Relaxed structures: Pm-3m TmAu(110) on P42/mnm MgSb2O6(001)

6 cells of TmAu(110) on 5 of MgSb2O6(001), with [1-10] along [120]; the film is strained by +4.8% and −1.2% in the plane and −1.4% along its normal. The learned potential PET-MAD placed the film on the substrate, for up to three pairs of terminations. DFT then relaxed up to 6 Å on each side of the interface, with the rest of the substrate held and the rest of the film rigid, and the same atoms of each slab alone.

The interface (30 Au, 20 Mg, 120 O, 40 Sb and 30 Tm atoms), relaxed in r2SCAN+rVV10:
240
Lattice="4.6503 9.3006 0 -9.3006 4.6503 0 0 0 44.8" pbc="T T F"
O -5.927 3.37 7.255
O -1.277 3.37 7.255
O -8.02 5.928 7.259
O -3.37 5.928 7.259
O 1.28 5.928 7.259
O -5.927 8.02 7.255
O -1.277 8.02 7.255
O 3.373 8.02 7.255
O -3.37 10.578 7.259
O 1.28 10.578 7.259
Sb 0 0 7.695
Sb -4.65 4.65 7.695
Sb 0 4.65 7.695
Sb -4.65 9.3 7.695
Sb 0 9.3 7.695
Mg -2.326 2.324 8.869
Mg -6.976 6.974 8.869
Mg -2.326 6.974 8.869
Mg 2.325 6.974 8.869
Mg -2.326 11.624 8.869
O -0.915 0.913 9.171
O -3.736 3.735 9.171
O 0.914 3.735 9.171
O -5.565 5.564 9.171
O -0.915 5.564 9.171
O -3.736 8.385 9.171
O 0.914 8.385 9.171
O -5.565 10.214 9.171
O -0.915 10.214 9.171
O -3.736 13.035 9.171
O -6.056 3.246 10.667
O -1.405 3.246 10.667
Sb -9.299 4.649 10.707
Sb -4.649 4.649 10.707
Sb 0.001 4.649 10.707
O -7.896 6.054 10.668
O -3.246 6.054 10.668
O 1.405 6.054 10.668
O -6.056 7.896 10.667
O -1.405 7.896 10.667
O 3.245 7.897 10.667
Sb -4.649 9.299 10.707
Sb 0.001 9.299 10.707
O -3.246 10.704 10.668
O 1.405 10.704 10.668
O -0.921 0.924 12.172
Sb -2.325 2.325 12.166
O -3.727 3.727 12.173
O 0.923 3.727 12.173
O -5.572 5.574 12.172
O -0.921 5.574 12.172
Sb -6.975 6.975 12.166
Sb -2.325 6.975 12.166
Sb 2.326 6.975 12.166
O -3.727 8.378 12.173
O 0.923 8.378 12.173
O -5.572 10.225 12.172
O -0.921 10.225 12.172
Sb -2.325 11.625 12.166
O -3.727 13.028 12.173
Mg 0 0 13.735
O -6.087 3.213 13.735
O -1.437 3.213 13.735
Mg -4.65 4.65 13.735
Mg 0 4.65 13.735
O -7.864 6.087 13.735
O -3.213 6.087 13.735
O 1.437 6.087 13.735
O -6.087 7.864 13.735
O -1.437 7.864 13.735
O 3.213 7.864 13.735
Mg -4.65 9.301 13.735
Mg 0 9.301 13.735
O -3.213 10.737 13.735
O 1.437 10.737 13.735
O -0.921 0.921 15.32
Sb -2.325 2.325 15.285
O -3.729 3.729 15.32
O 0.921 3.729 15.32
O -5.571 5.571 15.32
O -0.921 5.571 15.32
Sb -6.975 6.975 15.285
Sb -2.325 6.975 15.285
Sb 2.325 6.975 15.285
O -3.729 8.38 15.32
O 0.921 8.38 15.32
O -5.571 10.221 15.32
O -0.921 10.221 15.32
Sb -2.325 11.626 15.285
O -3.729 13.03 15.32
Sb 0 0 16.811
O -6.055 3.246 16.776
O -1.404 3.246 16.776
Sb -4.65 4.65 16.811
Sb 0 4.65 16.811
O -7.896 6.055 16.776
O -3.246 6.055 16.776
O 1.404 6.055 16.776
O -6.055 7.896 16.776
O -1.404 7.896 16.776
O 3.246 7.896 16.776
Sb -4.65 9.301 16.811
Sb 0 9.301 16.811
O -3.246 10.705 16.776
O 1.404 10.705 16.776
O -0.888 0.888 18.362
Mg -2.325 2.325 18.362
O -3.762 3.762 18.362
O 0.888 3.762 18.362
O -5.539 5.539 18.362
O -0.888 5.539 18.362
Mg -6.975 6.975 18.362
Mg -2.325 6.975 18.362
Mg 2.325 6.975 18.362
O -3.762 8.412 18.362
O 0.888 8.412 18.362
O -5.539 10.189 18.362
O -0.888 10.189 18.362
Mg -2.325 11.626 18.362
O -3.762 13.063 18.362
O -1.364 3.235 19.939
Sb -4.661 4.635 19.91
Sb 0.008 4.653 19.908
O -3.254 6.058 19.939
O 1.381 6.071 19.94
O -1.412 7.929 19.934
Sb -4.662 9.298 19.896
Sb 0.01 9.323 19.906
Sb -4.652 13.943 19.912
O -6.049 3.231 19.97
O -7.901 6.038 19.953
O -6.091 7.905 19.991
O 3.251 7.884 19.952
O -3.228 10.663 19.971
O 1.413 10.728 19.967
O -0.916 0.882 21.427
Sb -2.268 2.343 21.445
O 0.908 3.742 21.438
O -3.652 3.788 21.397
O -5.545 5.615 21.404
O -0.929 5.603 21.387
Sb -2.331 7.004 21.398
Sb 2.301 6.984 21.426
O -3.8 8.328 21.396
O 0.946 8.407 21.392
O -5.643 10.207 21.377
O -0.883 10.216 21.423
O -3.734 12.96 21.38
Sb -7.031 6.94 21.477
Sb -2.304 11.586 21.492
O -5.973 3.16 22.913
Mg -4.512 4.817 22.928
O -7.954 5.98 22.945
O -1.353 7.996 22.851
Mg -4.85 9.191 22.866
O -3.361 10.637 22.892
O -1.407 3.263 22.986
Mg -0.058 4.729 22.989
O 1.419 6.088 22.966
O 3.109 7.939 23.027
Mg 0.126 9.351 23.001
O 1.49 10.79 23.003
Mg -4.538 13.726 22.999
O -3.093 6.243 23.071
O -6.22 7.768 23.141
Sb -1.866 7.133 24.534
Sb -2.428 2.464 24.624
O -5.655 5.334 24.573
Sb 2.126 7.123 24.589
O -3.659 4.041 24.711
O -0.766 5.534 24.746
Sb -7.081 6.721 24.697
O 0.43 8.201 24.716
O -4.98 9.775 24.727
O -3.806 12.822 24.795
Tm -5.714 3.193 24.955
Sb -3.369 10.808 24.954
O 0.286 10.901 25.311
O 1.565 4.305 25.747
O 2.735 9.111 25.787
O -5.453 7.274 26.122
Tm -4.254 5.64 26.255
Tm -5.854 9.192 26.598
Tm 0.775 9.383 26.578
Tm -4.703 13.486 26.644
Tm -0.033 5.062 26.731
Au 0.293 2.249 27.533
Au -2.655 3.439 27.51
Au -1.418 7.473 27.567
Au -6.361 3.951 27.671
Au -3.562 10.881 27.696
Au 2.484 7.032 27.751
Tm -7.511 5.841 29.641
Tm -4.455 4.183 29.705
Tm -2.289 9.045 29.685
Tm -1.369 2.631 29.771
Au 1.251 4.295 29.785
Tm 0.672 7.346 29.753
Au 3.573 8.903 29.846
Au 0.565 10.429 29.77
Tm -5.383 10.485 29.836
Au -1.92 5.743 29.866
Au -4.915 7.394 29.863
Au -2.619 12.074 30.02
Au 0.087 1.936 32.167
Au -3.013 3.486 32.167
Au -6.113 5.037 32.167
Tm -0.3 5.037 32.167
Tm -3.4 6.587 32.167
Au 2.413 6.587 32.167
Tm -6.5 8.137 32.167
Au -0.688 8.137 32.167
Au -3.788 9.687 32.167
Tm 2.025 9.687 32.167
Tm -1.075 11.237 32.167
Tm -4.175 12.787 32.167
Tm -1.464 2.708 34.681
Tm -4.564 4.258 34.681
Tm -7.664 5.808 34.681
Tm 0.861 7.358 34.681
Tm -2.239 8.908 34.681
Tm -5.339 10.458 34.681
Au 1.249 4.257 34.796
Au -1.851 5.807 34.796
Au -4.951 7.357 34.796
Au 3.574 8.907 34.796
Au 0.474 10.457 34.796
Au -2.626 12.007 34.796
Au 0.083 1.93 37.045
Au -3.017 3.48 37.045
Au -6.117 5.03 37.045
Au 2.408 6.58 37.045
Au -0.692 8.13 37.045
Au -3.792 9.68 37.045
Tm -0.303 5.033 37.263
Tm -3.404 6.583 37.263
Tm -6.504 8.133 37.263
Tm 2.022 9.683 37.263
Tm -1.078 11.233 37.263
Tm -4.179 12.783 37.263

The strained slab of Pm-3m TmAu(110) alone (30 Au and 30 Tm atoms), relaxed in r2SCAN+rVV10:
60
Lattice="4.6503 9.3006 0 -9.3006 4.6503 0 0 0 24" pbc="T T F"
Tm -0.765 4.921 7.148
Tm -3.865 6.471 7.147
Tm -6.965 8.021 7.146
Tm 1.56 9.572 7.147
Tm -1.54 11.121 7.148
Tm -4.64 12.672 7.146
Au -0.378 1.819 7.293
Au -3.478 3.37 7.294
Au -6.578 4.919 7.293
Au 1.946 6.47 7.293
Au -1.152 8.02 7.294
Au -4.253 9.569 7.293
Au 0.784 4.142 9.519
Au -2.32 5.691 9.52
Au -5.42 7.242 9.519
Au 3.106 8.789 9.519
Au 0.01 10.344 9.52
Au -3.097 11.892 9.52
Tm -1.928 2.594 9.574
Tm -5.029 4.143 9.574
Tm -8.128 5.694 9.573
Tm 0.397 7.244 9.574
Tm -2.703 8.794 9.574
Tm -5.803 10.343 9.573
Au -0.376 1.82 11.992
Au -3.476 3.37 11.992
Au -6.577 4.92 11.992
Tm -0.764 4.92 11.992
Tm -3.864 6.471 11.992
Au 1.949 6.471 11.992
Tm -6.964 8.021 11.992
Au -1.151 8.021 11.992
Au -4.251 9.571 11.992
Tm 1.561 9.571 11.992
Tm -1.539 11.121 11.992
Tm -4.639 12.671 11.992
Tm -1.928 2.591 14.505
Tm -5.028 4.141 14.505
Tm -8.128 5.692 14.505
Tm 0.397 7.242 14.505
Tm -2.703 8.792 14.505
Tm -5.803 10.342 14.505
Au 0.785 4.14 14.62
Au -2.315 5.691 14.62
Au -5.415 7.241 14.62
Au 3.111 8.791 14.62
Au 0.01 10.341 14.62
Au -3.09 11.891 14.62
Au -0.38 1.814 16.869
Au -3.481 3.364 16.869
Au -6.581 4.914 16.869
Au 1.945 6.464 16.869
Au -1.155 8.014 16.869
Au -4.256 9.564 16.869
Tm -0.767 4.917 17.088
Tm -3.867 6.467 17.088
Tm -6.967 8.017 17.088
Tm 1.558 9.567 17.088
Tm -1.542 11.117 17.088
Tm -4.642 12.667 17.088
